Relaxed structures from a DFT study of Se on Si's site at the coherent twin boundary on (111) in SiC (F-43m)

They can include metastable forms and reference structures, such as a clean host or a free molecule. Learned potentials proposed many of the starting structures, and made any amorphous part.

A guest at one site (C168SeSi167), relaxed in r2SCAN:
336
Lattice="9.2414 -5.3355 0 0 10.671 0 0 0 35.2273" pbc="T T T"
C 4.621 -2.66 1.875
C 7.702 -2.659 1.873
C 0 0.008 1.874
C 3.08 0.008 1.874
C 6.157 0.01 1.87
C 1.54 2.676 1.873
C 4.619 2.676 1.873
C 7.7 2.675 1.875
C -0.001 5.344 1.871
C 3.081 5.344 1.871
C 6.164 5.345 1.87
C 1.54 8.012 1.876
Si 6.163 -3.548 2.501
Si 1.54 -0.879 2.506
Si 4.62 -0.881 2.501
Si 7.697 -0.877 2.495
Si 0.002 1.786 2.502
Si 3.078 1.786 2.502
Si 6.159 1.787 2.501
Si 1.54 4.456 2.498
Si 4.624 4.458 2.495
Si 7.702 4.454 2.501
Si 0 7.122 2.502
Si 3.08 7.122 2.502
C 6.164 -3.545 4.389
C 1.54 -0.876 4.396
C 4.618 -0.88 4.39
C 7.693 -0.872 4.375
C 0.001 1.789 4.389
C 3.079 1.789 4.389
C 6.158 1.79 4.389
C 1.54 4.456 4.382
C 4.629 4.463 4.375
C 7.703 4.456 4.39
C 0 7.122 4.389
C 3.08 7.122 4.389
Si 7.703 -4.435 5.015
Si 3.079 -1.772 5.015
Si 6.161 -1.766 5.014
Si 9.228 -1.761 4.999
Si 1.54 0.905 5.026
Si 4.619 0.9 5.015
Si 7.698 0.901 5.015
Si 3.093 3.574 4.999
Si 6.16 3.569 5.014
Si 1.54 6.231 5.018
Si 4.623 6.236 5.015
Si 0.001 8.899 5.015
C 7.701 -4.438 6.907
C 3.079 -1.773 6.905
C 6.159 -1.766 6.904
C 9.213 -1.753 6.863
C 1.54 0.922 6.939
C 4.62 0.897 6.906
C 7.697 0.905 6.901
C 3.108 3.583 6.863
C 6.162 3.57 6.904
C 1.54 6.231 6.907
C 4.624 6.24 6.901
C 0.001 8.898 6.905
Si 9.239 -5.33 7.513
Si 4.626 -2.658 7.535
Si 7.706 -2.654 7.524
Si 3.082 0.005 7.514
Si 6.162 0.011 7.533
Si 9.238 0.009 7.54
Si 4.615 2.682 7.524
Si 7.696 2.678 7.535
Si 1.54 2.773 7.508
Si 3.083 5.345 7.54
Si 6.159 5.347 7.533
Si 1.54 8.006 7.534
C 1.54 3.114 9.258
C 4.646 -2.659 9.433
C 7.713 -2.654 9.423
C 3.157 -0.089 9.425
C 6.156 0.01 9.431
C 9.195 0.074 9.436
C 4.608 2.681 9.423
C 7.675 2.677 9.433
C 9.166 5.247 9.425
C 6.166 5.345 9.431
C 3.126 5.41 9.436
C 1.54 8.005 9.433
Si 9.237 -1.701 10.025
Si 3.084 3.635 10.025
Si 7.68 -4.425 10.063
Si 6.169 -1.767 10.055
Se 1.541 0.835 10.101
Si 4.642 0.91 10.063
Si 7.676 0.918 10.063
Si 9.226 3.5 10.074
Si 6.152 3.569 10.055
Si 1.54 6.226 10.05
Si 4.645 6.253 10.063
Si 3.096 8.835 10.074
C 6.163 -1.785 11.947
C 4.619 0.882 11.948
C 0.004 3.547 11.933
C 3.076 3.547 11.933
C 6.158 3.551 11.947
C 1.54 6.213 11.947
C 7.703 6.218 11.948
C 7.693 0.882 11.954
C 9.236 3.532 11.959
C 4.629 6.217 11.954
C 3.085 8.867 11.959
C 1.54 0.815 12.081
Si 9.219 -3.553 12.592
Si 4.623 -0.902 12.579
Si 7.703 -0.898 12.574
Si 3.103 1.782 12.592
Si 6.162 1.774 12.582
Si 9.238 1.754 12.584
Si 1.54 4.434 12.571
Si 4.619 4.437 12.574
Si 7.698 4.433 12.579
Si 3.084 7.09 12.584
Si 6.16 7.109 12.582
Si 1.54 9.708 12.621
C 4.621 -0.9 14.465
C 7.702 -0.902 14.464
C 0.001 1.767 14.471
C 3.08 1.767 14.471
C 6.159 1.769 14.468
C 1.54 4.434 14.463
C 4.62 4.434 14.464
C 7.701 4.435 14.465
C -0.001 7.097 14.471
C 3.081 7.097 14.471
C 6.163 7.105 14.468
C 1.54 9.748 14.494
Si 7.699 -2.677 15.1
Si 3.081 -0.017 15.099
Si 6.162 -0.011 15.094
Si 1.54 2.66 15.097
Si 4.623 2.659 15.1
Si 7.702 2.656 15.096
Si 0 5.32 15.096
Si 3.08 5.32 15.096
Si 6.16 5.324 15.094
Si 1.54 7.975 15.113
Si 4.62 7.991 15.096
Si -0.001 10.654 15.099
C 7.701 -2.679 16.984
C 3.081 -0.012 16.984
C 6.161 -0.011 16.981
C 1.54 2.656 16.983
C 4.621 2.657 16.984
C 7.701 2.657 16.982
C 0 5.322 16.983
C 3.08 5.322 16.983
C 6.161 5.324 16.981
C 1.54 7.985 16.993
C 4.621 7.992 16.982
C -0.001 10.659 16.984
Si 6.16 -1.789 17.611
Si 1.54 0.878 17.611
Si 4.621 0.878 17.611
Si 7.701 0.878 17.61
Si 0 3.545 17.612
Si 3.08 3.545 17.612
Si 6.161 3.546 17.611
Si 1.54 6.209 17.616
Si 4.62 6.213 17.61
Si 7.7 6.213 17.611
Si 0 8.88 17.613
Si 3.08 8.88 17.613
C 6.161 -1.788 19.496
C 1.54 0.879 19.497
C 4.621 0.88 19.497
C 7.701 0.88 19.496
C 0 3.547 19.498
C 3.08 3.547 19.498
C 6.161 3.548 19.496
C 1.54 6.213 19.5
C 4.62 6.215 19.496
C 7.701 6.215 19.497
C 0 8.883 19.498
C 3.081 8.883 19.498
Si 4.621 -0.898 20.126
Si 7.701 -0.898 20.125
Si 0 1.769 20.125
Si 3.08 1.769 20.125
Si 6.161 1.769 20.125
Si 1.54 4.436 20.127
Si 4.621 4.437 20.125
Si 7.701 4.437 20.126
Si 0 7.104 20.126
Si 3.08 7.104 20.126
Si 6.161 7.105 20.125
Si 1.54 9.772 20.125
C 4.621 -0.897 22.011
C 7.701 -0.897 22.011
C 0 1.771 22.011
C 3.08 1.771 22.011
C 6.161 1.771 22.011
C 1.54 4.438 22.012
C 4.621 4.439 22.011
C 7.701 4.439 22.011
C 0 7.106 22.011
C 3.08 7.106 22.011
C 6.161 7.107 22.011
C 1.54 9.774 22.011
Si 7.701 -2.675 22.638
Si 3.08 -0.007 22.639
Si 6.161 -0.007 22.639
Si 1.54 2.66 22.639
Si 4.621 2.661 22.638
Si 7.701 2.661 22.639
Si 0 5.328 22.639
Si 3.08 5.328 22.639
Si 6.161 5.329 22.639
Si 1.54 7.996 22.639
Si 4.621 7.996 22.639
Si 0 10.664 22.639
C 7.701 -2.673 24.523
C 3.08 -0.005 24.524
C 6.161 -0.005 24.524
C 1.54 2.663 24.524
C 4.621 2.663 24.523
C 7.701 2.663 24.524
C 0 5.331 24.524
C 3.08 5.331 24.524
C 6.161 5.331 24.524
C 1.54 7.998 24.524
C 4.621 7.998 24.524
C 0 10.666 24.524
Si 6.161 -1.783 25.156
Si 1.54 0.885 25.157
Si 4.621 0.885 25.156
Si 7.701 0.885 25.157
Si 0 3.552 25.157
Si 3.08 3.552 25.157
Si 6.161 3.553 25.156
Si 1.54 6.22 25.157
Si 4.621 6.22 25.157
Si 7.701 6.22 25.156
Si 0 8.888 25.157
Si 3.08 8.888 25.157
C 6.161 -1.781 27.047
C 1.54 0.887 27.047
C 4.62 0.887 27.047
C 7.701 0.887 27.047
C 0 3.555 27.047
C 3.08 3.555 27.047
C 6.161 3.555 27.047
C 1.54 6.223 27.047
C 4.621 6.223 27.047
C 7.701 6.223 27.047
C 0 8.89 27.047
C 3.08 8.89 27.047
Si 7.701 -2.669 27.674
Si 3.08 -0.002 27.674
Si 6.161 -0.002 27.674
Si 1.54 2.666 27.674
Si 4.62 2.666 27.674
Si 7.701 2.666 27.674
Si 0 5.334 27.674
Si 3.08 5.334 27.674
Si 6.161 5.334 27.674
Si 1.54 8.002 27.674
Si 4.621 8.002 27.674
Si 0 10.669 27.674
C 4.621 -2.667 29.559
C 7.701 -2.667 29.559
C 0 0 29.559
C 3.08 0 29.559
C 6.161 0 29.559
C 1.54 2.668 29.559
C 4.62 2.668 29.559
C 7.701 2.668 29.559
C 0 5.336 29.559
C 3.08 5.336 29.559
C 6.161 5.336 29.559
C 1.54 8.004 29.559
Si 6.161 -3.556 30.187
Si 1.54 -0.888 30.188
Si 4.62 -0.888 30.187
Si 7.701 -0.888 30.187
Si 0 1.779 30.187
Si 3.08 1.779 30.187
Si 6.161 1.779 30.187
Si 1.54 4.447 30.187
Si 4.621 4.447 30.187
Si 7.701 4.447 30.187
Si 0 7.115 30.187
Si 3.08 7.115 30.187
C 6.161 -3.554 32.073
C 1.54 -0.886 32.073
C 4.62 -0.886 32.073
C 7.701 -0.886 32.073
C 0 1.782 32.072
C 3.08 1.782 32.072
C 6.16 1.782 32.073
C 1.54 4.45 32.073
C 4.62 4.449 32.073
C 7.701 4.449 32.073
C 0 7.117 32.073
C 3.08 7.117 32.073
Si 7.702 -4.443 32.7
Si 3.08 -1.775 32.702
Si 6.161 -1.775 32.701
Si 1.54 0.893 32.701
Si 4.62 0.893 32.7
Si 7.701 0.893 32.701
Si 0 3.561 32.701
Si 3.08 3.561 32.701
Si 6.161 3.56 32.701
Si 1.54 6.229 32.701
Si 4.621 6.228 32.701
Si 0 8.896 32.702
C 7.702 -4.44 34.586
C 3.08 -1.773 34.588
C 6.161 -1.773 34.587
C 1.54 0.895 34.587
C 4.619 0.895 34.586
C 7.7 0.895 34.586
C 0 3.563 34.586
C 3.08 3.563 34.586
C 6.161 3.563 34.587
C 1.54 6.231 34.586
C 4.621 6.231 34.586
C 0 8.898 34.588
Si 4.621 -2.662 35.215
Si 7.702 -2.662 35.214
Si 0 0.006 35.215
Si 3.08 0.006 35.215
Si 6.159 0.007 35.213
Si 1.54 2.674 35.215
Si 4.62 2.674 35.214
Si 7.701 2.674 35.215
Si 0 5.342 35.213
Si 3.08 5.342 35.213
Si 6.163 5.342 35.213
Si 1.54 8.01 35.216

A guest at one site (C168SeSi167), relaxed in r2SCAN:
336
Lattice="9.2414 -5.3355 0 0 10.671 0 0 0 35.2273" pbc="T T T"
C 4.619 -2.668 1.871
C 7.7 -2.668 1.873
C -0.001 0 1.873
C 3.079 0 1.873
C 6.159 0.001 1.871
C 9.24 0 1.871
C 1.539 2.667 1.873
C 4.619 2.667 1.874
C 7.701 2.668 1.872
C 3.08 5.334 1.871
C 6.16 5.336 1.872
C 1.539 8.003 1.873
Si 6.159 -3.557 2.5
Si 1.539 -0.889 2.501
Si 4.62 -0.889 2.498
Si 7.699 -0.889 2.498
Si -0.001 1.778 2.501
Si 3.079 1.778 2.501
Si 6.161 1.779 2.499
Si 9.24 1.778 2.5
Si 1.539 4.446 2.498
Si 4.621 4.446 2.499
Si 7.7 4.446 2.501
Si 3.079 7.112 2.498
C 6.159 -3.556 4.385
C 9.24 -3.557 4.388
C 1.539 -0.889 4.388
C 4.62 -0.89 4.385
C 7.697 -0.887 4.383
C 3.078 1.778 4.39
C 6.161 1.78 4.386
C 1.539 4.446 4.385
C 4.622 4.447 4.386
C 7.701 4.447 4.386
C -0.001 7.112 4.385
C 3.079 7.11 4.383
Si 6.159 -1.779 5.014
Si 9.235 -1.775 5.004
Si 1.536 0.887 5.02
Si 4.623 0.89 5.01
Si 7.7 0.89 5.014
Si 3.082 3.559 5.01
Si 6.163 3.559 5.015
Si 9.24 3.555 5.016
Si 1.539 6.224 5.014
Si 4.621 6.224 5.014
Si 7.698 6.225 5.016
Si 3.08 8.886 5.004
C 7.697 -4.443 6.895
C 6.159 -1.778 6.902
C 9.232 -1.773 6.887
C 1.535 0.886 6.918
C 4.624 0.889 6.897
C 7.7 0.89 6.9
C 3.082 3.56 6.897
C 6.163 3.559 6.9
C 1.54 6.224 6.902
C 4.62 6.224 6.9
C 0 8.888 6.895
C 3.08 8.883 6.887
Si 7.698 -2.672 7.532
Si 3.083 -0.012 7.489
Si 6.166 -0.001 7.538
Si 9.239 0.002 7.531
Si 1.53 2.677 7.489
Si 4.625 2.671 7.53
Si 7.703 2.669 7.539
Si 3.082 5.341 7.538
Si 6.163 5.337 7.539
Si 1.534 8.003 7.532
Si 4.621 8.001 7.531
Si 9.222 5.325 7.565
C 4.623 -2.668 9.429
C 7.693 -2.673 9.428
C 3.194 -0.084 9.373
C 6.18 -0.004 9.432
C 4.629 2.673 9.42
C 7.696 2.652 9.433
C 1.524 2.809 9.373
C 0.001 5.338 9.429
C 6.144 5.34 9.433
C 9.149 5.283 9.397
C 3.086 5.355 9.432
C 1.531 8 9.428
Si 9.232 3.575 10.048
Si 7.711 6.208 10.048
Si 6.158 -1.779 10.058
Si 9.196 -1.761 10.062
Si 4.661 0.905 10.073
Si 7.704 0.889 10.059
Si 3.114 3.584 10.073
Si 6.168 3.562 10.053
Si 1.538 6.224 10.058
Si 4.622 6.228 10.059
Si 3.072 8.845 10.062
Se 1.972 1.139 10.256
C 6.157 -1.782 11.947
C 9.238 -1.785 11.948
C 7.702 0.884 11.949
C 9.232 3.548 11.946
C 6.157 3.555 11.947
C 1.535 6.224 11.947
C 4.616 6.229 11.949
C 7.688 6.222 11.946
C 3.073 8.893 11.948
C 4.633 0.881 11.961
C 3.079 3.573 11.961
C 1.513 0.874 12.126
Si 9.188 -3.55 12.605
Si 4.623 -0.892 12.582
Si 7.692 -0.889 12.58
Si 3.113 1.798 12.596
Si 6.168 1.777 12.584
Si 9.237 1.774 12.575
Si 7.699 4.445 12.576
Si 1.539 4.45 12.582
Si 4.623 4.454 12.584
Si 3.076 7.107 12.58
Si 6.154 7.113 12.575
Si 1.519 9.733 12.606
C 6.159 -3.556 14.466
C 9.236 -3.552 14.482
C 4.619 -0.891 14.468
C 7.698 -0.889 14.467
C 3.093 1.786 14.485
C 6.164 1.781 14.471
C 1.537 4.446 14.468
C 4.624 4.448 14.471
C 7.701 4.447 14.466
C 0 7.113 14.466
C 3.079 7.112 14.467
C 1.541 9.776 14.482
Si 7.695 -2.664 15.104
Si 3.084 0.002 15.1
Si 6.159 0.002 15.095
Si 9.239 -0.001 15.096
Si 1.543 2.67 15.1
Si 4.628 2.672 15.107
Si 7.703 2.669 15.097
Si 3.08 5.334 15.095
Si 6.162 5.337 15.097
Si 9.239 5.334 15.099
Si 1.54 7.996 15.104
Si 4.619 8.002 15.096
C 7.698 -2.666 16.988
C -0.001 0 16.985
C 3.081 0 16.986
C 6.16 0 16.983
C 9.24 0 16.983
C 1.54 2.669 16.986
C 4.625 2.671 16.99
C 7.702 2.669 16.984
C 3.08 5.335 16.983
C 6.162 5.337 16.984
C 1.54 8.001 16.988
C 4.619 8.003 16.983
Si 7.7 -4.446 17.613
Si 3.08 -1.779 17.612
Si 6.158 -1.777 17.613
Si 1.54 0.89 17.612
Si 4.621 0.891 17.613
Si 7.7 0.89 17.611
Si -0.001 3.557 17.612
Si 3.081 3.557 17.613
Si 6.163 3.559 17.614
Si 1.539 6.223 17.613
Si 4.62 6.225 17.611
Si 0 8.892 17.613
C 7.701 -4.446 19.499
C 3.08 -1.779 19.499
C 6.159 -1.778 19.499
C 1.54 0.89 19.498
C 4.621 0.89 19.499
C 7.7 0.89 19.497
C -0.001 3.557 19.499
C 3.08 3.557 19.499
C 6.162 3.558 19.5
C 1.54 6.224 19.499
C 4.62 6.225 19.497
C 0 8.893 19.499
Si 6.16 -3.557 20.125
Si 1.54 -0.889 20.126
Si 4.62 -0.889 20.126
Si 7.7 -0.889 20.125
Si 0 1.779 20.126
Si 3.08 1.779 20.126
Si 6.161 1.779 20.126
Si 1.54 4.446 20.126
Si 4.621 4.447 20.126
Si 7.701 4.447 20.127
Si -0.001 7.114 20.125
Si 3.08 7.114 20.125
C 6.16 -3.557 22.012
C 1.54 -0.889 22.012
C 4.62 -0.889 22.012
C 7.7 -0.889 22.012
C 0 1.779 22.012
C 3.08 1.779 22.012
C 6.161 1.779 22.012
C 1.54 4.446 22.012
C 4.62 4.447 22.012
C 7.701 4.447 22.013
C -0.001 7.114 22.012
C 3.08 7.114 22.012
Si 4.62 -2.668 22.639
Si 7.701 -2.668 22.639
Si 0 0 22.639
Si 3.08 0 22.639
Si 6.16 0 22.639
Si 1.54 2.668 22.639
Si 4.62 2.668 22.639
Si 7.701 2.668 22.639
Si -0.001 5.336 22.639
Si 3.08 5.336 22.639
Si 6.16 5.336 22.639
Si 1.54 8.003 22.639
C 4.62 -2.668 24.524
C 7.7 -2.668 24.524
C 0 0 24.525
C 3.08 0 24.525
C 6.16 0 24.524
C 1.54 2.668 24.525
C 4.62 2.668 24.524
C 7.701 2.668 24.525
C -0.001 5.336 24.524
C 3.08 5.336 24.525
C 6.16 5.336 24.525
C 1.54 8.003 24.524
Si 7.701 -4.446 25.156
Si 3.08 -1.778 25.156
Si 6.16 -1.778 25.156
Si 1.54 0.889 25.157
Si 4.62 0.889 25.156
Si 7.7 0.889 25.156
Si -0.001 3.557 25.156
Si 3.08 3.557 25.156
Si 6.16 3.557 25.156
Si 1.54 6.225 25.156
Si 4.62 6.225 25.156
Si -0.001 8.893 25.156
C 7.7 -4.446 27.048
C 3.08 -1.778 27.048
C 6.16 -1.778 27.048
C 1.54 0.889 27.048
C 4.62 0.889 27.048
C 7.7 0.889 27.048
C -0.001 3.557 27.048
C 3.08 3.557 27.048
C 6.16 3.557 27.048
C 1.54 6.225 27.048
C 4.62 6.225 27.048
C -0.001 8.893 27.048
Si 4.62 -2.668 27.673
Si 7.7 -2.668 27.673
Si -0.001 0 27.673
Si 3.08 0 27.673
Si 6.16 0 27.673
Si 1.54 2.668 27.673
Si 4.62 2.668 27.673
Si 7.7 2.668 27.673
Si -0.001 5.336 27.673
Si 3.08 5.336 27.673
Si 6.16 5.336 27.673
Si 1.54 8.003 27.673
C 4.62 -2.668 29.559
C 7.7 -2.668 29.559
C -0.001 0 29.559
C 3.08 0 29.559
C 6.16 0 29.559
C 1.539 2.668 29.559
C 4.62 2.668 29.559
C 7.7 2.668 29.559
C -0.001 5.336 29.559
C 3.08 5.336 29.559
C 6.16 5.336 29.559
C 1.539 8.003 29.559
Si 6.16 -3.557 30.186
Si 1.539 -0.889 30.187
Si 4.62 -0.889 30.187
Si 7.7 -0.889 30.187
Si -0.001 1.779 30.187
Si 3.08 1.778 30.186
Si 6.16 1.779 30.187
Si 1.539 4.446 30.187
Si 4.62 4.446 30.187
Si 7.7 4.446 30.187
Si -0.001 7.114 30.186
Si 3.08 7.114 30.187
C 6.16 -3.557 32.073
C 1.539 -0.889 32.073
C 4.62 -0.889 32.073
C 7.7 -0.889 32.073
C -0.001 1.778 32.073
C 3.08 1.778 32.073
C 6.16 1.778 32.073
C 1.539 4.446 32.073
C 4.62 4.446 32.073
C 7.7 4.446 32.073
C -0.001 7.114 32.073
C 3.08 7.114 32.073
Si 7.7 -4.446 32.7
Si 3.08 -1.778 32.7
Si 6.16 -1.779 32.7
Si 1.539 0.889 32.7
Si 4.62 0.889 32.7
Si 7.7 0.889 32.7
Si -0.001 3.557 32.7
Si 3.08 3.557 32.7
Si 6.16 3.557 32.7
Si 1.539 6.225 32.7
Si 4.62 6.225 32.7
Si -0.001 8.893 32.7
C 7.7 -4.446 34.586
C 3.079 -1.778 34.586
C 6.16 -1.779 34.586
C 1.539 0.889 34.586
C 4.619 0.889 34.586
C 7.7 0.889 34.586
C -0.001 3.557 34.586
C 3.079 3.557 34.586
C 6.16 3.557 34.587
C 1.539 6.225 34.586
C 4.62 6.225 34.586
C -0.001 8.893 34.586
Si 4.62 -2.668 35.213
Si 7.7 -2.668 35.214
Si -0.001 0 35.214
Si 3.079 0 35.214
Si 6.16 0 35.213
Si 9.24 0 35.213
Si 1.539 2.667 35.214
Si 4.619 2.667 35.214
Si 7.7 2.668 35.214
Si 3.08 5.335 35.213
Si 6.16 5.335 35.214
Si 1.539 8.003 35.214
